Relaxed structures from a DFT study of these cases:
- tricarbonyl(2,3-dimethylbutadiene)ruthenium adsorbed on a full inhibitor layer of aniline (bound by aniline → C6H6N* + ½ H2; 1.9 per nm²) on bare Ru(0001)
- the reaction Ru(dmbd)(CO)3 → C9H9O3Ru* + H* (by C-H scission; Ru(dmbd)(CO)3 = tricarbonyl(2,3-dimethylbutadiene)ruthenium) at a full inhibitor layer of aniline (bound by aniline → C6H6N* + ½ H2; 1.9 per nm²) on bare Ru(0001)
- the reaction Ru(dmbd)(CO)3 → Ru(dmbd)(CO)2* + CO* (Ru(dmbd)(CO)3 = tricarbonyl(2,3-dimethylbutadiene)ruthenium) at a full inhibitor layer of aniline (bound by aniline → C6H6N* + ½ H2; 1.9 per nm²) on bare Ru(0001)
- the reaction Ru(dmbd)(CO)3 → Ru(dmbd)(CO)3* (between the inhibitors; Ru(dmbd)(CO)3 = tricarbonyl(2,3-dimethylbutadiene)ruthenium) at a full inhibitor layer of aniline (bound by aniline → C6H6N* + ½ H2; 1.9 per nm²) on bare Ru(0001)
- the reaction [C6H6N]* + Ru(dmbd)(CO)3 → [C6H6N]Ru(dmbd)(CO)2* + CO (Ru(dmbd)(CO)3 = tricarbonyl(2,3-dimethylbutadiene)ruthenium) at a full inhibitor layer of aniline (bound by aniline → C6H6N* + ½ H2; 1.9 per nm²) on bare Ru(0001)
- tricarbonyl(2,3-dimethylbutadiene)ruthenium adsorbed on a full inhibitor layer of aniline (bound by aniline → C6H6N* + ½ H2; 1.9 per nm²), less one molecule per cell, on bare Ru(0001)
- the reaction Ru(dmbd)(CO)3 → Ru(dmbd)(CO)2* + CO* (Ru(dmbd)(CO)3 = tricarbonyl(2,3-dimethylbutadiene)ruthenium) at a full inhibitor layer of aniline (bound by aniline → C6H6N* + ½ H2; 1.9 per nm²), less one molecule per cell, on bare Ru(0001)

They can include metastable forms and reference structures, such as a clean host or a free molecule. Learned potentials proposed many of the starting structures, and made any amorphous part.

A slab (C21H22N2O3Ru101), relaxed in r2SCAN+rVV10 with the first 50 atoms held:
149
Lattice="13.485 0 0 -6.7425 11.6784 0 0 0 25" pbc="T T F"
Ru 0 1.557 6
Ru 2.697 1.557 6
Ru 5.394 1.557 6
Ru 8.091 1.557 6
Ru 10.788 1.557 6
Ru -1.349 3.893 6
Ru 1.348 3.893 6
Ru 4.045 3.893 6
Ru 6.742 3.893 6
Ru 9.439 3.893 6
Ru -2.697 6.229 6
Ru 0 6.229 6
Ru 2.697 6.229 6
Ru 5.394 6.229 6
Ru 8.091 6.229 6
Ru -4.046 8.564 6
Ru -1.349 8.564 6
Ru 1.348 8.564 6
Ru 4.045 8.564 6
Ru 6.742 8.564 6
Ru -5.394 10.9 6
Ru -2.697 10.9 6
Ru 0 10.9 6
Ru 2.697 10.9 6
Ru 5.394 10.9 6
Ru 1.348 0.779 8.126
Ru 4.045 0.779 8.126
Ru 6.742 0.779 8.126
Ru 9.439 0.779 8.126
Ru 12.136 0.779 8.126
Ru 0 3.114 8.126
Ru 2.697 3.114 8.126
Ru 5.394 3.114 8.126
Ru 8.091 3.114 8.126
Ru 10.788 3.114 8.126
Ru -1.349 5.45 8.126
Ru 1.348 5.45 8.126
Ru 4.045 5.45 8.126
Ru 6.742 5.45 8.126
Ru 9.439 5.45 8.126
Ru -2.697 7.786 8.126
Ru 0 7.786 8.126
Ru 2.697 7.786 8.126
Ru 5.394 7.786 8.126
Ru 8.091 7.786 8.126
Ru -4.046 10.121 8.126
Ru -1.349 10.121 8.126
Ru 1.348 10.121 8.126
Ru 4.045 10.121 8.126
Ru 6.742 10.121 8.126
Ru 2.693 1.56 10.242
Ru 10.803 1.575 10.239
Ru -1.349 3.908 10.243
Ru 1.349 3.903 10.227
Ru -2.714 6.243 10.233
Ru 5.392 6.229 10.226
Ru 6.745 8.559 10.248
Ru -2.697 10.898 10.222
Ru 2.703 10.904 10.236
Ru 5.384 10.906 10.24
Ru -0.004 1.55 10.254
Ru 5.4 1.552 10.257
Ru 8.099 1.558 10.252
Ru 4.055 3.894 10.256
Ru 6.752 3.884 10.257
Ru 9.446 3.886 10.257
Ru 0.016 6.211 10.254
Ru 2.683 6.225 10.264
Ru 8.079 6.234 10.26
Ru -4.051 8.565 10.264
Ru -1.351 8.561 10.254
Ru 1.35 8.57 10.262
Ru 4.043 8.566 10.253
Ru -5.39 10.9 10.252
Ru 0.008 10.913 10.25
Ru 1.314 0.759 12.283
Ru 4.035 0.806 12.294
Ru 6.76 0.807 12.343
Ru 12.167 0.766 12.295
Ru 0.007 3.048 12.338
Ru 2.715 3.118 12.303
Ru 5.422 3.114 12.288
Ru 8.147 3.116 12.292
Ru 10.841 3.159 12.342
Ru 4.038 5.448 12.327
Ru 6.771 5.409 12.33
Ru 9.476 5.424 12.281
Ru -1.382 5.49 12.321
Ru -2.698 7.756 12.283
Ru 0.022 7.823 12.312
Ru 2.692 7.832 12.296
Ru 5.39 7.822 12.319
Ru -4.05 10.13 12.322
Ru -1.33 10.106 12.325
Ru 1.402 10.112 12.277
Ru 4.059 10.13 12.287
Ru 6.711 10.153 12.276
Ru 9.486 0.774 12.437
Ru 8.106 7.783 12.356
Ru 1.311 5.465 12.477
C 1.2 3.521 13.956
C 0.07 6.346 13.965
C 9.637 0.404 14.246
C 5.416 0.067 14.426
C 4.137 0.742 14.427
O 2.258 3.075 14.443
C 5.476 4.833 14.436
C 6.794 6.949 14.444
C 4.301 6.994 14.425
C -2.521 9.562 14.439
C -3.815 11.65 14.409
N 6.54 0.837 14.456
Ru -0.417 4.528 14.536
C 6.746 5.501 14.485
C 4.242 5.562 14.479
O 0.09 7.479 14.482
N 7.966 7.643 14.487
C 5.551 7.7 14.455
C -3.795 10.222 14.476
C -1.29 10.293 14.478
H 2.003 0.487 14.677
H 5.458 3.774 14.708
H 8.726 7.014 14.747
H 3.402 7.547 14.703
H -2.481 8.502 14.705
H 7.331 0.305 14.811
H 4.111 1.748 14.825
H -4.654 9.674 14.849
H 7.607 4.97 14.883
H 3.36 5.079 14.881
H 5.588 8.702 14.87
H -0.396 9.81 14.86
O 9.665 0.128 15.378
H -3 5.53 15.441
H 9.955 3.206 15.516
C -2.01 5.367 15.853
H 11.131 1.991 16.015
C 10.735 2.975 16.246
H -0.32 1.607 16.277
C -1.702 4.041 16.254
H -1.554 6.233 16.318
H 1.64 4.601 16.52
C 0.584 4.842 16.454
C -0.33 3.755 16.576
H 1.223 2.303 16.789
H 0.326 5.841 16.786
C 0.142 2.369 16.907
H 10.264 2.92 17.234
H -0.098 2.13 17.948
